Relaxed surfaces of AlS2Au4 (P-3)

Miller indices refer to the conventional cell with roughly a = 6.0 Å, c = 12.1 Å. A slab's termination, or an adsorbate's site, needn't be the most stable one. Unless it was free, the lattice is the bulk crystal's, which may come from another functional.

A (0001) slab with CO added as an adsorbate (3 Al, 12 Au, 1 C, 1 O and 6 S atoms), relaxed in RPBE with the first 12 atoms held:
23
Lattice="6.1011 0 0 -3.0505 5.2837 0 0 0 24.0229" pbc="T T F"
Au -0.054 1.765 5.891
Au 3.051 1.761 5.864
Au -1.495 4.448 5.891
Au 1.549 4.354 5.891
Au 3.156 0.034 8.236
Au 1.502 2.534 8.236
Au 4.494 2.716 8.236
Au 0 0 8.262
Au 0 3.522 10.473
Au 1.607 0.74 10.597
Au 4.657 1.022 10.597
Au 2.888 3.522 10.597
S -0.945 1.9 12.971
S 1.985 0.187 13.242
S 2.215 3.574 13.24
Al -0.125 0.244 14.378
Al 3.317 1.779 14.387
Al 0.086 3.677 14.38
S 4.088 0.035 15.773
S 0.811 1.878 15.942
S -1.83 3.404 15.952
C -0.591 2.496 17.007
O -0.639 2.405 18.19

A (0001) slab with CO added as an adsorbate (3 Al, 12 Au, 1 C, 1 O and 6 S atoms), relaxed in RPBE with the first 13 atoms held:
23
Lattice="6.1011 0 0 -3.0505 5.2837 0 0 0 24.0229" pbc="T T F"
S 1.012 1.765 5.975
S -2.028 3.524 5.975
S 1.016 5.278 5.975
Al 0 0 7.201
Al 3.051 1.761 7.193
Al 0 3.522 7.168
S 2.015 0.037 8.646
S 5.062 1.726 8.646
S 2.075 3.52 8.646
Au 1.607 0.74 10.926
Au 4.657 1.022 10.926
Au 2.888 3.522 10.926
Au 0 3.522 11.05
Au 0.032 0.005 13.251
Au 3.176 0.038 13.273
Au 1.514 2.5 13.272
Au 4.461 2.743 13.323
Au 1.645 4.292 15.537
Au -0.116 1.8 15.572
Au 3.115 1.786 15.809
Au -1.509 4.334 15.792
C 2.243 0.457 17.23
O 2.204 0.474 18.4

A (0001) slab with CO added as an adsorbate (3 Al, 12 Au, 1 C, 1 O and 6 S atoms), relaxed in RPBE with the first 13 atoms held:
23
Lattice="6.1011 0 0 -3.0505 5.2837 0 0 0 24.0229" pbc="T T F"
S 1.012 1.765 5.975
S -2.028 3.524 5.975
S 1.016 5.278 5.975
Al 0 0 7.201
Al 3.051 1.761 7.193
Al 0 3.522 7.168
S 2.015 0.037 8.646
S 5.062 1.726 8.646
S 2.075 3.52 8.646
Au 1.607 0.74 10.926
Au 4.657 1.022 10.926
Au 2.888 3.522 10.926
Au 0 3.522 11.05
Au 0.001 0.001 13.227
Au 3.136 0.059 13.29
Au 1.535 2.539 13.291
Au 4.482 2.686 13.291
Au -0.037 1.757 15.557
Au -1.511 4.44 15.557
Au 1.551 4.375 15.557
Au 3.052 1.764 15.732
C 3.049 1.751 17.74
O 3.046 1.745 18.888

A (0001) slab (3 Al, 12 Au and 6 S atoms), relaxed in RPBE with the first 12 atoms held:
21
Lattice="6.1011 0 0 -3.0505 5.2837 0 0 0 24.0229" pbc="T T F"
Au -0.054 1.765 5.891
Au 3.051 1.761 5.864
Au -1.495 4.448 5.891
Au 1.549 4.354 5.891
Au 3.156 0.034 8.236
Au 1.502 2.534 8.236
Au 4.494 2.716 8.236
Au 0 0 8.262
Au 0 3.522 10.473
Au 1.607 0.74 10.597
Au 4.657 1.022 10.597
Au 2.888 3.522 10.597
S 2.05 0.094 12.886
S -1.006 1.784 12.865
S 2.108 3.579 12.886
Al 0.037 0.064 14.33
Al 3.088 1.825 14.336
Al 0.038 3.587 14.359
S 4.104 0.058 15.554
S 1.046 1.827 15.554
S -1.99 3.584 15.554

A (0001) slab with CO2H added as an adsorbate (3 Al, 12 Au, 1 C, 1 H, 2 O and 6 S atoms), relaxed in RPBE with the first 12 atoms held:
25
Lattice="6.1011 0 0 -3.0505 5.2837 0 0 0 24.0229" pbc="T T F"
Au -0.054 1.765 5.891
Au 3.051 1.761 5.864
Au -1.495 4.448 5.891
Au 1.549 4.354 5.891
Au 3.156 0.034 8.236
Au 1.502 2.534 8.236
Au 4.494 2.716 8.236
Au 0 0 8.262
Au 0 3.522 10.473
Au 1.607 0.74 10.597
Au 4.657 1.022 10.597
Au 2.888 3.522 10.597
S 5.033 1.735 12.943
S 1.981 3.505 12.909
S 1.916 0.109 12.956
Al 3.077 1.797 14.31
Al -0.146 3.642 14.278
Al 2.921 5.197 14.317
S 0.916 1.815 15.538
S 4 3.537 15.591
S 0.931 5.282 15.593
H 0.958 3.776 17.297
C 0.941 1.847 17.47
O 0.97 3.064 17.987
O 0.939 0.812 18.065
